Relaxed crystal structures

CdZnMnTe3 (Imm2), relaxed in r2SCAN+rVV10:
{"group": "Imm2", "cell": {"a": 4.419, "b": 4.432, "c": 19.05}, "sites": [["Cd", "2a", 0, 0, 0], ["Zn", "2a", 0, 0, 0.333], ["Mn", "2a", 0, 0, 0.6726], ["Te", "2b", 0, 0.5, 0.2556], ["Te", "2b", 0, 0.5, 0.591], ["Te", "2b", 0, 0.5, 0.91]]}

CdZnMnTe3 (Imm2), relaxed in HSE06:
{"group": "Imm2", "cell": {"a": 4.479, "b": 4.489, "c": 19.21}, "sites": [["Cd", "2a", 0, 0, 0], ["Zn", "2a", 0, 0, 0.334], ["Mn", "2a", 0, 0, 0.6727], ["Te", "2b", 0, 0.5, 0.2566], ["Te", "2b", 0, 0.5, 0.5898], ["Te", "2b", 0, 0.5, 0.9109]]}

Cd2MnTe3 (I-4m2), relaxed in r2SCAN+rVV10:
{"group": "I-4m2", "cell": {"a": 4.552, "c": 19.283}, "sites": [["Mn", "2a", 0, 0, 0], ["Cd", "4e", 0, 0, 0.3359], ["Te", "4f", 0, 0.5, 0.0775], ["Te", "2d", 0, 0.5, 0.75]]}

Cd4MnTe5 (I-4m2), relaxed in r2SCAN+rVV10:
{"group": "I-4m2", "cell": {"a": 4.577, "c": 32.283}, "sites": [["Mn", "2a", 0, 0, 0], ["Cd", "4e", 0, 0, 0.4028], ["Cd", "4e", 0, 0, 0.1991], ["Te", "4f", 0, 0.5, 0.0459], ["Te", "4f", 0, 0.5, 0.6481], ["Te", "2c", 0, 0.5, 0.25]]}
